Relaxed surfaces of ZrP2 (Pnma)

Miller indices refer to the conventional cell with roughly a = 6.5 Å, b = 3.5 Å, c = 8.8 Å. A slab's termination, or an adsorbate's site, needn't be the most stable one. Unless it was free, the lattice is the bulk crystal's, which may come from another functional.

A (210) slab with P24 beyond the crystal's formula (P48Zr12), relaxed in r2SCAN:
60
Lattice="8.7942 0 0 0 9.602 0 0 0 29.5208" pbc="T T F"
P 5.924 2.372 8.751
P 7.267 7.173 8.751
P 4.441 0.667 8.856
P 8.75 5.468 8.856
P 7.882 2.058 9.764
P 5.309 6.859 9.764
P 3.065 2.075 9.985
P 1.332 6.876 9.985
P 7.686 4.191 10.318
P 5.505 8.992 10.318
P 4.811 3.273 10.394
P 8.38 8.074 10.394
Zr 7.465 0.335 12.033
Zr 5.726 5.136 12.033
P 8.515 4.471 12.348
P 4.676 9.272 12.348
P 5.694 2.394 12.366
P 3.093 4.42 12.43
P 7.498 7.195 12.366
P 1.304 9.221 12.43
P 0.395 2.376 12.573
P 4.003 7.177 12.573
Zr 2.982 1.726 12.7
Zr 1.415 6.527 12.7
Zr 7.38 3.015 14.448
Zr 5.811 7.816 14.448
P 1.295 2.281 14.683
P 4.745 2.325 14.659
P 3.102 7.082 14.683
P 8.447 7.126 14.659
P 7.499 0.309 14.837
P 5.692 5.11 14.837
P 4.05 0.265 14.862
P 0.347 5.066 14.862
Zr 2.983 4.376 15.073
Zr 1.414 9.177 15.073
Zr 5.812 0.864 16.821
Zr 7.379 5.665 16.821
P 8.4 0.214 16.947
P 4.792 5.015 16.947
P 7.49 2.971 17.091
P 5.701 7.772 17.091
P 3.1 0.196 17.155
P 4.118 2.92 17.173
P 1.297 4.997 17.155
P 0.279 7.721 17.173
Zr 1.329 2.255 17.488
Zr 3.068 7.056 17.488
P 0.414 4.118 19.127
P 3.983 8.919 19.127
P 3.289 3.2 19.203
P 1.108 8.001 19.203
P 5.729 0.514 19.536
P 7.463 5.315 19.536
P 0.912 0.532 19.757
P 3.485 5.333 19.757
P 4.353 1.923 20.665
P 0.044 6.724 20.665
P 2.87 0.218 20.77
P 1.527 5.019 20.77

A (210) slab with P22 beyond the crystal's formula (P46Zr12), relaxed in r2SCAN:
58
Lattice="8.7942 0 0 0 9.602 0 0 0 29.5208" pbc="T T F"
P 6.097 2.377 8.704
P 4.67 0.633 8.871
P 8.437 5.891 9.005
P 8.07 2.11 9.705
P 3.249 2.027 9.978
P 4.962 6.936 10.104
P 0.917 9.064 10.236
P 7.857 4.239 10.32
P 0.868 6.893 10.325
P 5.816 8.988 10.299
P 4.999 3.244 10.364
Zr 7.647 0.3 12.021
Zr 5.874 5.125 12.019
P 4.066 7.186 12.105
P 5.831 2.315 12.29
P 8.658 4.439 12.349
P 1.488 9.222 12.338
P 4.82 9.332 12.285
P 3.241 4.473 12.458
P 7.6 7.188 12.522
P 0.51 2.362 12.593
Zr 3.135 1.79 12.708
Zr 1.553 6.477 12.846
Zr 7.382 3.028 14.417
Zr 5.711 7.789 14.396
P 8.392 7.154 14.602
P 1.358 2.288 14.68
P 4.774 2.346 14.747
P 5.667 5.057 14.654
P 4.02 0.244 14.773
P 7.436 0.302 14.84
P 0.402 5.037 14.919
P 3.127 7.135 14.867
Zr 3.083 4.403 15.125
Zr 1.412 9.164 15.104
Zr 7.241 5.715 16.675
Zr 5.66 0.8 16.813
P 8.284 0.228 16.928
P 1.194 5.004 16.999
P 5.553 7.719 17.063
P 2.963 0.275 17.231
P 3.974 2.86 17.236
P 7.306 2.97 17.183
P 0.136 7.753 17.171
P 4.728 5.006 17.416
Zr 1.147 2.29 17.499
Zr 2.92 7.067 17.502
P 2.978 3.204 19.222
P 7.927 5.299 19.196
P 0.937 7.953 19.201
P 3.795 8.948 19.157
P 7.877 3.128 19.285
P 3.832 5.256 19.417
P 5.545 0.563 19.543
P 0.724 0.48 19.816
P 0.358 6.301 20.516
P 4.124 1.957 20.65
P 2.697 0.213 20.817

A (210) slab with P20 beyond the crystal's formula (P44Zr12), relaxed in r2SCAN:
56
Lattice="8.7942 0 0 0 9.602 0 0 0 29.1955" pbc="T T F"
P 2.799 1.228 8.956
P 1.598 6.029 8.956
P 4.539 2.258 9.845
P 8.652 7.059 9.845
P 8.141 0.539 9.888
P 5.05 5.34 9.888
P 1.015 1.994 10.082
P 3.382 6.795 10.082
P 0.513 4.562 10.223
P 3.884 9.363 10.223
Zr 5.895 0.708 11.809
Zr 7.297 5.509 11.809
P 3.97 2.706 11.929
P 0.427 7.507 11.929
P 8.551 0.047 12.01
P 4.641 4.848 12.01
P 1.329 4.781 12.244
P 3.068 9.582 12.244
P 7.585 2.774 12.362
P 5.606 7.576 12.362
Zr 1.458 2.084 12.713
Zr 2.939 6.885 12.713
Zr 5.69 3.352 14.159
Zr 7.502 8.153 14.159
P 5.695 0.641 14.464
P 8.357 2.778 14.499
P 7.496 5.442 14.464
P 4.834 7.579 14.499
P 0.437 0.569 14.696
P 3.099 2.706 14.732
P 3.96 5.37 14.696
P 1.298 7.507 14.732
Zr 1.293 4.796 15.037
Zr 3.104 9.597 15.037
Zr 7.336 1.263 16.482
Zr 5.855 6.064 16.482
P 1.209 0.573 16.834
P 3.188 5.374 16.834
P 5.726 3.368 16.952
P 7.465 8.169 16.952
P 0.244 3.301 17.186
P 4.154 8.102 17.186
P 4.824 0.642 17.267
P 8.367 5.443 17.267
Zr 2.9 2.639 17.387
Zr 1.498 7.44 17.387
P 4.911 3.587 18.973
P 8.281 8.388 18.973
P 7.779 1.354 19.114
P 5.412 6.155 19.114
P 0.653 2.808 19.307
P 3.744 7.609 19.307
P 4.255 1.089 19.351
P 0.142 5.89 19.351
P 5.995 2.119 20.239
P 7.196 6.92 20.239

A (210) slab with P22 beyond the crystal's formula (P46Zr12), relaxed in r2SCAN:
58
Lattice="8.7942 0 0 0 9.602 0 0 0 29.5208" pbc="T T F"
P 4.664 0.986 9.014
P 1.067 0.564 9.149
P 8.352 1.878 10.036
P 5.385 2.924 9.951
P 1.06 6.569 10.043
P 3.227 3.621 10.086
P 8.084 5.241 10.119
P 4.741 7.037 10.129
P 2.827 1.407 10.152
P 5.671 9.035 10.296
P 0.483 8.583 10.615
Zr 5.964 5.277 11.929
P 0.411 2.364 12.005
Zr 7.456 0.259 12.099
P 8.584 4.514 12.122
P 5.642 2.4 12.159
P 3.277 4.5 12.181
P 4.021 7.214 12.212
P 4.736 9.346 12.343
P 1.322 9.263 12.54
P 7.586 7.225 12.657
Zr 2.988 1.744 12.774
Zr 1.475 6.544 12.8
Zr 7.458 2.981 14.247
Zr 5.717 7.81 14.41
P 5.715 5.066 14.618
P 4.809 2.352 14.712
P 8.371 7.19 14.748
P 3.985 0.238 14.809
P 7.495 0.267 14.756
P 1.299 2.323 14.765
P 0.423 5.002 14.773
P 3.08 7.126 14.903
Zr 3.077 4.382 15.111
Zr 1.336 9.211 15.274
Zr 5.806 0.846 16.747
Zr 7.32 5.648 16.721
P 1.208 4.967 16.864
P 7.472 2.929 16.981
P 4.058 2.846 17.178
P 4.773 4.978 17.308
P 5.517 7.692 17.34
P 3.152 0.19 17.361
Zr 1.338 2.331 17.421
P 0.21 7.678 17.399
P 8.384 0.226 17.516
Zr 2.83 6.915 17.592
P 8.311 3.609 18.906
P 3.124 3.156 19.224
P 5.967 1.182 19.368
P 4.053 5.155 19.392
P 0.71 6.951 19.402
P 5.567 8.571 19.435
P 0.442 0.712 19.485
P 7.734 5.623 19.477
P 3.409 9.268 19.57
P 7.727 2.026 20.372
P 4.13 1.604 20.507

A (210) slab with P4 beyond the crystal's formula (P36Zr16), relaxed in r2SCAN:
52
Lattice="8.7942 0 0 0 9.602 0 0 0 27.1278" pbc="T T F"
P 4.989 3.861 7.789
P 4.2 1.836 7.962
P 4.151 4.608 9.672
P 4.892 6.691 9.797
P 3.088 1.767 9.869
Zr 5.845 2.426 9.88
P 8.495 1.834 10.006
P 1.357 6.603 10
Zr 7.497 7.266 9.983
P 7.527 4.546 10.11
P 5.765 9.332 10.118
P 0.379 9.366 10.08
Zr 1.574 3.969 10.385
Zr 3.047 8.644 10.431
Zr 5.734 5.141 12.025
Zr 7.442 0.311 12.153
P 0.369 2.361 12.202
P 8.414 4.494 12.159
P 1.337 9.273 12.307
P 4.824 9.325 12.333
P 3.086 4.507 12.444
P 4.034 7.178 12.423
P 5.745 2.405 12.516
P 7.445 7.241 12.49
Zr 3.072 1.799 12.666
Zr 1.321 6.569 12.697
Zr 7.473 3.033 14.431
Zr 5.723 7.803 14.461
P 1.349 2.361 14.638
P 3.049 7.197 14.612
P 4.76 2.424 14.705
P 5.708 5.095 14.684
P 3.97 0.277 14.795
P 7.457 0.329 14.821
P 8.425 7.241 14.925
P 0.38 5.108 14.969
Zr 1.352 9.291 14.975
Zr 3.06 4.461 15.103
Zr 5.747 0.958 16.697
Zr 7.221 5.633 16.743
P 8.415 0.236 17.048
P 3.029 0.27 17.01
P 1.267 5.056 17.018
Zr 1.297 2.336 17.144
P 7.437 2.999 17.128
P 0.3 7.768 17.122
Zr 2.95 7.176 17.248
P 3.902 2.911 17.331
P 5.707 7.835 17.259
P 4.643 4.994 17.455
P 4.594 7.766 19.166
P 3.805 5.741 19.339

A (210) slab with P18 beyond the crystal's formula (P42Zr12), relaxed in r2SCAN:
54
Lattice="8.7942 0 0 0 9.602 0 0 0 29.1955" pbc="T T F"
P 3.236 1.039 9.052
P 4.968 2.204 9.816
P 1.354 1.923 9.921
P 3.45 6.924 9.866
P 5.294 5.657 9.951
P 8.308 7.258 10.012
P 7.647 9.345 10.115
P 3.921 8.981 10.391
P 2.348 3.751 10.526
P 4.122 2.884 11.713
Zr 5.78 0.568 11.905
Zr 7.351 5.527 11.908
P 4.754 4.999 11.974
P 0.403 7.507 11.988
P 8.512 0.014 12.111
P 1.238 4.867 12.101
P 3.101 0.042 12.34
P 7.516 2.712 12.3
P 5.672 7.545 12.497
Zr 1.449 2.068 12.613
Zr 2.97 6.943 12.613
Zr 5.669 3.357 14.181
Zr 7.501 8.173 14.296
P 8.352 2.744 14.42
P 7.456 5.449 14.525
P 5.728 0.635 14.571
P 3.067 2.712 14.625
P 3.96 5.405 14.63
P 4.835 7.545 14.566
P 1.338 7.5 14.671
P 0.442 0.604 14.775
Zr 1.293 4.776 14.9
Zr 3.125 9.592 15.015
Zr 7.345 1.279 16.582
Zr 5.824 6.007 16.582
P 3.122 5.404 16.698
P 1.279 0.636 16.895
P 5.693 3.305 16.855
P 0.282 3.334 17.084
P 7.556 8.082 17.094
P 8.391 5.443 17.208
P 4.04 7.951 17.221
Zr 3.014 2.779 17.291
Zr 1.443 7.422 17.287
P 4.672 0.464 17.482
P 6.446 9.199 18.67
P 4.873 3.968 18.804
P 1.147 3.604 19.08
P 0.486 5.692 19.184
P 3.5 7.293 19.245
P 7.44 1.425 19.274
P 5.345 6.025 19.33
P 3.826 1.144 19.379
P 5.558 2.308 20.144

A (210) slab with P34 beyond the crystal's formula (P82Zr24), relaxed in r2SCAN:
106
Lattice="9.602 0 0 0 17.5883 0 0 0 29.1955" pbc="T T F"
P 0.995 5.512 9.042
P 2.185 3.788 9.787
P 2.237 15.002 9.783
P 7.024 15.706 9.767
P 6.911 5.274 9.851
P 1.862 7.408 9.901
P 5.659 3.427 9.953
P 7.383 0.314 10.113
P 9.525 0.898 10.104
P 7.176 9.55 10.064
P 9.321 10.11 10.14
P 4.631 12.113 10.079
P 2.497 12.78 10.133
P 8.463 14.26 10.297
P 3.673 16.472 10.282
P 8.967 4.8 10.396
P 3.686 6.416 10.508
P 2.856 4.628 11.693
Zr 5.607 1.422 11.92
Zr 0.566 2.933 11.895
P 7.463 8.414 11.891
P 4.982 4.019 11.95
P 9.571 9.084 12.049
Zr 5.357 10.22 11.976
Zr 0.602 11.855 11.988
P 4.814 7.542 12.069
P 4.883 12.931 12.092
P 0.088 14.499 12.101
P 4.936 16.339 12.076
P 0.109 0.248 12.185
P 2.789 1.281 12.305
P 0.013 5.666 12.329
P 2.637 10.096 12.349
P 2.757 13.548 12.28
P 7.585 17.214 12.326
P 7.488 11.879 12.388
P 7.552 3.119 12.509
Zr 2.156 16.128 12.534
Zr 6.915 5.823 12.578
Zr 2.009 7.343 12.588
Zr 6.929 14.64 12.561
Zr 3.369 3.124 14.194
Zr 8.153 10.094 14.294
Zr 3.366 11.839 14.307
P 2.803 0.431 14.406
Zr 8.222 1.338 14.357
P 2.658 9.196 14.449
P 5.472 1.332 14.548
P 7.524 12.782 14.457
P 0.667 3.075 14.573
P 7.543 3.98 14.575
P 5.407 4.814 14.62
P 2.681 5.719 14.622
P 7.478 7.463 14.648
P 5.443 10.137 14.587
P 0.62 11.832 14.59
P 2.728 14.55 14.606
P 7.507 16.246 14.608
P 5.425 13.601 14.739
P 0.69 17.186 14.747
Zr 4.727 7.456 14.838
P 0.544 8.363 14.789
Zr 9.583 14.544 14.888
Zr 4.797 16.288 14.901
Zr 9.58 5.67 15.002
Zr 1.338 1.451 16.607
Zr 6.034 2.971 16.618
Zr 6.021 11.743 16.635
P 5.398 5.675 16.686
Zr 1.191 10.254 16.661
P 5.461 14.503 16.807
P 0.71 16.286 16.846
P 3.335 3.128 16.867
P 0.559 7.513 16.891
P 5.365 9.168 16.869
P 0.59 12.834 16.915
P 3.238 8.546 17.011
P 8.135 1.253 17.127
P 8.013 10.044 17.119
P 3.26 11.883 17.094
P 8.067 13.452 17.104
P 3.378 17.298 17.146
P 7.968 4.776 17.245
Zr 2.745 14.528 17.207
Zr 7.593 16.163 17.22
P 5.487 0.38 17.304
Zr 2.782 5.861 17.301
Zr 7.343 7.372 17.276
P 0.492 4.166 17.502
P 9.264 2.379 18.688
P 3.983 3.994 18.8
P 9.277 9.911 18.913
P 4.487 12.123 18.898
P 3.424 7.896 19.091
P 5.566 8.48 19.082
P 0.851 13.602 19.062
P 8.319 14.269 19.117
P 3.629 16.273 19.056
P 5.774 16.832 19.132
P 7.29 5.368 19.242
P 1.486 1.387 19.294
P 6.039 3.52 19.345
P 1.162 5.006 19.408
P 5.925 10.677 19.429
P 1.11 11.38 19.412
P 2.353 3.282 20.154

A (210) slab with P32 beyond the crystal's formula (P84Zr26), relaxed in r2SCAN:
110
Lattice="9.602 0 0 0 17.5883 0 0 0 29.1955" pbc="T T F"
P 1.996 16.733 7.983
P 0.168 15.614 8.193
P 0.004 6.227 9.461
P 1.535 0.199 9.787
P 0.54 4.129 9.794
P 4.248 5.331 9.789
P 4.668 9.559 9.936
P 4.462 15.585 9.95
P 6.825 10.152 9.971
P 2.121 12.218 9.972
P 9.588 12.892 9.974
P 9.316 16.689 10.037
P 4.664 0.341 10.154
P 6.791 1.016 10.211
P 2.757 3.615 10.214
P 6.356 4.89 10.192
P 6.281 14.516 10.217
P 1.16 7.819 10.262
Zr 1.796 15.019 10.307
P 4.959 8.424 11.784
P 7.098 9.083 11.853
Zr 2.887 10.252 11.856
Zr 7.643 11.892 11.856
Zr 2.833 1.396 11.982
Zr 7.542 2.989 11.995
P 0.187 4.701 12.049
P 2.37 7.548 12.04
P 7.052 5.671 12.15
P 2.349 12.946 12.066
P 0.165 13.636 12.059
P 7.039 0.258 12.242
P 0.138 10.156 12.231
P 2.299 4.072 12.32
P 4.924 11.959 12.305
P 7.129 14.535 12.27
P 4.886 17.256 12.33
Zr 9.153 7.321 12.407
P 0.086 1.28 12.511
P 4.911 3.042 12.466
Zr 4.374 5.788 12.497
P 2.281 16.388 12.494
Zr 4.388 14.702 12.612
Zr 9.148 16.195 12.77
Zr 5.565 10.084 14.083
Zr 0.777 11.919 14.194
P 0.158 9.217 14.282
Zr 5.55 1.319 14.4
Zr 0.778 3.076 14.388
P 4.93 3.956 14.516
P 0.137 5.739 14.518
P 4.93 7.459 14.506
P 7.64 8.374 14.538
P 2.838 10.153 14.463
P 7.654 11.849 14.451
P 4.929 12.756 14.452
P 0.129 0.42 14.657
P 2.839 1.336 14.69
P 7.633 3.055 14.677
P 2.84 4.838 14.68
P 2.841 13.626 14.743
P 0.116 14.534 14.745
P 4.931 16.229 14.733
Zr 6.992 5.718 14.807
Zr 2.22 7.476 14.796
P 7.612 17.166 14.913
Zr 6.993 14.463 15.001
Zr 2.204 16.298 15.112
Zr 8.224 10.188 16.426
Zr 3.382 11.681 16.583
Zr 3.395 3.006 16.699
P 2.859 5.752 16.729
P 7.684 7.514 16.684
P 5.489 9.995 16.701
Zr 8.219 1.473 16.788
P 5.47 4.722 16.876
P 2.884 9.126 16.865
P 0.641 11.847 16.926
P 2.846 14.423 16.891
P 0.718 3.123 17.046
P 0.731 8.536 16.953
P 7.632 16.227 16.964
P 7.583 4.093 17.146
P 7.604 12.746 17.137
P 5.421 13.437 17.13
P 5.399 1.246 17.155
Zr 0.228 5.806 17.2
Zr 4.937 7.398 17.214
Zr 0.126 14.49 17.34
Zr 4.883 16.131 17.34
P 0.672 17.299 17.342
P 2.81 0.37 17.411
P 6.609 0.975 18.933
Zr 5.974 11.363 18.889
P 1.414 3.904 19.004
P 5.012 5.179 18.982
P 0.978 7.778 18.984
P 3.106 8.454 19.042
P 1.489 11.866 18.978
P 8.056 9.693 19.159
P 3.308 10.798 19.246
P 7.784 13.49 19.221
P 5.649 14.165 19.224
P 0.945 16.23 19.225
P 3.102 16.823 19.26
P 3.521 3.463 19.407
P 7.23 4.665 19.402
P 6.234 8.595 19.408
P 7.765 2.567 19.734
P 7.601 10.769 21.002
P 5.774 9.65 21.213

A (210) slab with P16 beyond the crystal's formula (P40Zr12), relaxed in r2SCAN:
52
Lattice="8.7942 0 0 0 9.602 0 0 0 24.8403" pbc="T T F"
P 1.741 1.813 7.61
P 2.656 6.614 7.61
P 8.324 2.145 7.945
P 7.717 4.307 7.924
P 4.867 6.946 7.945
P 5.475 9.108 7.924
P 3.259 3.202 8.091
P 1.138 8.003 8.091
Zr 7.375 0.251 9.805
Zr 5.817 5.052 9.805
P 3.144 4.494 9.869
P 8.53 4.499 9.939
P 1.253 9.295 9.869
P 4.661 9.3 9.939
P 0.332 2.367 10.093
P 4.065 7.168 10.093
P 5.696 2.341 10.195
P 7.495 7.142 10.195
Zr 2.92 1.729 10.357
Zr 1.477 6.53 10.357
Zr 7.442 3.003 12.152
Zr 5.749 7.804 12.152
P 4.789 2.348 12.273
P 8.402 7.15 12.273
P 7.46 0.277 12.401
P 1.334 2.313 12.439
P 5.731 5.078 12.401
P 3.063 7.114 12.439
P 4.005 0.241 12.567
P 0.392 5.042 12.567
Zr 3.045 4.387 12.688
Zr 1.352 9.188 12.688
Zr 5.874 0.861 14.483
Zr 7.317 5.662 14.483
P 3.098 0.249 14.646
P 1.299 5.05 14.646
P 8.462 0.223 14.747
P 4.729 5.024 14.747
P 4.133 2.892 14.901
P 0.264 7.693 14.901
Zr 1.42 2.339 15.036
P 7.541 2.897 14.971
Zr 2.978 7.14 15.036
P 5.65 7.698 14.971
P 7.656 4.189 16.749
P 5.535 8.99 16.749
P 0.47 0.445 16.895
P 3.319 3.084 16.916
P 3.927 5.246 16.895
P 1.078 7.885 16.916
P 7.053 0.777 17.23
P 6.138 5.578 17.23

A (210) slab with P2 beyond the crystal's formula (P42Zr20), relaxed in r2SCAN:
62
Lattice="8.7942 0 0 0 9.602 0 0 0 29.1955" pbc="T T F"
P 5.947 0.086 8.012
P 4.218 0.312 9.487
Zr 7.434 2.92 9.648
P 0.293 4.999 9.625
P 7.414 0.223 9.734
Zr 5.749 7.65 9.693
P 5.731 4.992 9.824
P 8.452 7.073 9.809
P 1.273 2.267 9.905
P 4.761 2.412 9.887
P 3.109 7.088 9.875
Zr 2.893 4.425 10.286
Zr 1.487 9.205 10.277
Zr 5.798 0.709 11.819
Zr 7.43 5.503 11.854
P 4.062 2.762 12.074
P 4.808 4.962 12.12
P 0.366 7.537 12.104
P 7.508 2.815 12.189
P 5.733 7.611 12.224
P 3.09 0.136 12.317
P 8.451 0.142 12.299
P 1.322 4.949 12.312
Zr 1.4 2.239 12.602
Zr 3.044 7.035 12.564
Zr 5.787 3.311 14.19
Zr 7.38 8.096 14.215
P 0.366 0.524 14.511
P 5.701 0.602 14.519
P 4.048 5.381 14.506
P 7.49 5.392 14.569
P 1.304 7.558 14.626
P 3.093 2.746 14.677
P 8.428 2.824 14.684
P 4.746 7.569 14.69
Zr 3.008 0.037 15.006
Zr 1.414 4.854 14.98
Zr 7.394 1.108 16.594
Zr 5.75 5.915 16.631
P 0.343 3.205 16.896
P 5.704 3.212 16.879
P 7.472 8.001 16.883
P 1.286 0.533 17.006
P 3.061 5.338 16.971
P 4.733 0.586 17.122
P 8.428 5.413 17.091
P 3.987 7.988 17.075
Zr 1.364 7.446 17.342
Zr 2.996 2.639 17.377
Zr 7.307 3.745 18.918
Zr 5.901 8.525 18.909
P 4.033 0.935 19.308
P 7.521 1.081 19.29
P 5.685 5.862 19.321
P 0.342 5.876 19.386
P 3.063 7.957 19.371
Zr 1.361 0.428 19.547
P 1.38 3.125 19.461
Zr 3.045 5.299 19.502
P 8.501 7.951 19.571
P 4.576 3.036 19.708
P 2.848 3.261 21.183

A (210) slab with P22 beyond the crystal's formula (P82Zr30), relaxed in r2SCAN:
112
Lattice="9.602 0 0 0 17.5883 0 0 0 29.0899" pbc="T T F"
P 3.281 4.292 8.53
P 2.045 2.893 9.73
P 4.762 0.616 9.845
P 0.04 3.821 9.843
P 4.505 5.65 9.786
P 9.407 7.362 9.835
P 4.539 14.61 9.755
P 9.343 16.09 9.752
P 6.868 1.325 9.946
P 4.718 9.421 10.047
P 6.881 9.974 10.046
P 2.087 11.809 10.028
P 9.566 12.505 9.975
P 6.62 5.172 10.123
P 6.448 13.607 10.117
P 1.653 17.1 10.096
Zr 1.765 14.466 10.217
Zr 6.567 16.249 10.178
Zr 1.889 5.676 10.282
P 1.648 8.289 10.299
Zr 2.85 1.406 11.816
Zr 7.65 3.09 11.821
Zr 7.596 11.782 11.884
P 4.934 17.312 11.945
P 7.149 0.431 12.021
P 0.197 4.683 12.019
P 5.005 8.386 11.96
P 7.142 9.041 11.99
Zr 2.846 10.083 11.993
P 0.155 13.45 12.03
P 7.141 5.784 12.134
P 2.363 12.736 12.089
P 7.08 14.521 12.122
P 2.278 16.242 12.125
P 4.935 3.101 12.235
P 0.089 1.307 12.322
P 2.381 3.992 12.252
P 2.361 7.415 12.278
P 4.891 11.825 12.35
P 0.106 10.111 12.405
Zr 9.271 7.368 12.487
Zr 4.399 14.592 12.458
Zr 9.201 16.15 12.46
Zr 4.445 5.783 12.572
Zr 5.551 1.335 14.132
Zr 0.76 3.098 14.217
Zr 5.574 10.051 14.206
Zr 0.769 11.897 14.226
P 0.104 0.419 14.418
P 2.842 1.353 14.449
P 7.607 3.082 14.459
P 4.975 3.96 14.523
P 0.146 9.212 14.489
P 7.646 11.839 14.528
P 4.93 12.75 14.451
P 4.92 16.258 14.464
P 2.794 4.834 14.567
P 0.163 5.712 14.631
P 4.928 7.441 14.641
P 2.849 10.124 14.626
P 2.84 13.632 14.639
P 0.124 14.543 14.561
P 7.624 17.17 14.601
P 7.666 8.375 14.671
Zr 7.01 5.696 14.872
Zr 7.001 14.486 14.864
Zr 2.196 16.331 14.884
Zr 2.219 7.459 14.958
Zr 3.324 3.012 16.518
Zr 8.101 1.426 16.603
Zr 8.171 10.232 16.63
Zr 3.371 11.79 16.632
P 2.878 14.557 16.74
P 7.664 16.272 16.685
P 5.409 1.379 16.812
P 5.388 4.803 16.837
P 7.681 7.487 16.768
P 2.835 5.693 16.854
P 0.629 3.01 16.956
P 5.492 10.14 16.965
P 0.69 11.861 16.968
P 5.407 13.646 17
P 2.765 0.408 17.13
P 7.572 4.111 17.071
P 0.621 8.363 17.069
P 2.836 9.071 17.145
P 7.615 12.932 17.059
Zr 4.924 16.299 17.097
P 0.628 17.342 17.1
Zr 0.173 14.6 17.206
Zr 0.12 5.704 17.269
Zr 4.919 7.388 17.274
P 6.122 0.505 18.79
Zr 5.881 3.118 18.808
Zr 1.203 10.134 18.912
Zr 6.005 11.917 18.873
P 1.15 3.622 18.967
P 6.117 9.283 18.994
P 1.322 12.776 18.973
P 0.888 16.409 19.044
P 3.052 16.961 19.043
P 0.902 7.469 19.144
P 7.806 13.878 19.115
P 5.683 14.573 19.062
P 7.73 4.973 19.247
P 3.008 8.178 19.245
P 7.965 1.432 19.255
P 3.264 3.144 19.304
P 8.028 10.293 19.338
P 3.231 11.772 19.335
P 5.725 5.901 19.36
P 4.488 4.502 20.56

A (210) slab with P20 beyond the crystal's formula (P80Zr30), relaxed in r2SCAN:
110
Lattice="9.602 0 0 0 17.5883 0 0 0 24.8403" pbc="T T F"
P 6.777 16.056 7.646
P 1.806 6.785 7.701
P 6.806 7.443 7.717
P 1.987 14.594 7.656
P 2.203 0.614 7.762
P 4.301 1.339 7.81
P 9.146 3.162 7.847
P 7.013 3.86 7.809
P 9.156 11.801 7.83
P 7.045 12.444 7.819
P 2.1 9.117 7.925
P 4.27 9.684 7.858
P 3.901 13.596 7.966
P 8.68 17.07 7.991
P 3.512 5.537 8.055
Zr 8.866 5.867 8.124
Zr 8.817 14.421 8.109
Zr 4.01 16.243 8.074
P 8.624 8.401 8.193
Zr 0.268 1.348 9.716
Zr 4.979 11.693 9.669
Zr 5.099 3.064 9.757
Zr 0.251 10.11 9.816
P 4.592 0.414 9.915
P 9.405 4.002 9.933
P 7.203 4.722 9.88
P 4.514 9.005 9.921
P 7.181 13.4 9.889
P 2.391 17.288 9.857
P 4.573 5.735 9.978
P 9.426 12.725 10.009
P 4.516 14.475 9.999
P 9.321 16.21 10.011
P 2.373 8.427 10.074
P 2.306 11.804 10.12
P 7.137 1.312 10.199
P 2.357 3.104 10.161
P 9.301 7.444 10.184
Zr 1.832 5.85 10.348
P 7.1 10.079 10.25
Zr 6.641 16.11 10.347
Zr 6.623 7.378 10.418
Zr 1.844 14.571 10.375
Zr 3.002 1.304 12.001
Zr 7.802 3.092 12.075
Zr 2.948 10.134 12.086
Zr 7.766 11.888 12.066
P 7.16 0.408 12.28
P 0.269 1.332 12.343
P 5.082 3.075 12.346
P 2.344 3.971 12.308
P 5.036 11.867 12.346
P 7.129 9.223 12.395
P 2.354 12.77 12.38
P 2.365 16.255 12.386
P 5.063 17.159 12.446
P 0.246 4.823 12.532
P 7.11 5.719 12.494
P 2.321 7.462 12.497
P 0.225 10.128 12.454
P 0.236 13.612 12.46
P 7.156 14.516 12.495
P 5.032 8.386 12.561
Zr 4.39 5.703 12.766
Zr 9.19 7.491 12.839
Zr 4.426 14.494 12.775
Zr 9.244 16.249 12.754
Zr 5.569 1.416 14.422
Zr 0.758 2.944 14.493
Zr 5.551 10.272 14.494
Zr 0.746 11.812 14.465
P 5.055 7.482 14.642
P 5.092 16.303 14.59
P 2.891 1.35 14.656
P 0.233 5.69 14.68
P 0.284 14.578 14.72
P 0.217 0.367 14.766
P 2.871 10.173 14.83
P 7.676 11.907 14.841
P 2.766 13.658 14.832
P 7.619 3.059 14.862
P 2.787 4.792 14.908
P 7.6 8.38 14.925
P 7.678 17.378 14.919
P 4.989 4.072 14.96
P 0.199 9.094 14.983
P 5.011 12.983 14.952
Zr 2.339 16.273 15.025
Zr 7.093 5.73 15.083
Zr 2.321 7.446 15.124
Zr 7.213 14.69 15.171
P 3.568 0.393 16.647
Zr 3.326 2.927 16.716
Zr 3.375 11.961 16.732
P 8.68 3.257 16.785
P 3.512 9.312 16.849
Zr 8.182 10.139 16.766
P 8.291 12.786 16.874
P 0.49 17.266 16.915
P 5.179 4.934 17.031
P 3.045 5.632 16.993
P 7.891 7.455 17.03
P 5.147 13.939 17.021
P 3.036 14.582 17.01
P 7.922 16.699 16.983
P 5.386 1.352 17.123
P 0.783 2.009 17.14
P 0.387 8.18 17.078
P 5.415 10.326 17.195
P 0.603 11.788 17.185
